Relaxed crystal structures

KNiAs (Pnma), relaxed in r2SCAN:
{"group": "Pnma", "cell": {"a": 6.173, "b": 4.094, "c": 12.013}, "sites": [["K", "4c", 0.6055, 0.25, 0.1495], ["Ni", "4c", 0.0809, 0.25, 0.0424], ["As", "4c", 0.8742, 0.25, 0.8842]]}

CsNiSb (Pnma), relaxed in r2SCAN:
{"group": "Pnma", "cell": {"a": 6.954, "b": 4.374, "c": 13.941}, "sites": [["Cs", "4c", 0.6071, 0.25, 0.1481], ["Ni", "4c", 0.0586, 0.25, 0.0397], ["Sb", "4c", 0.8803, 0.25, 0.8876]]}
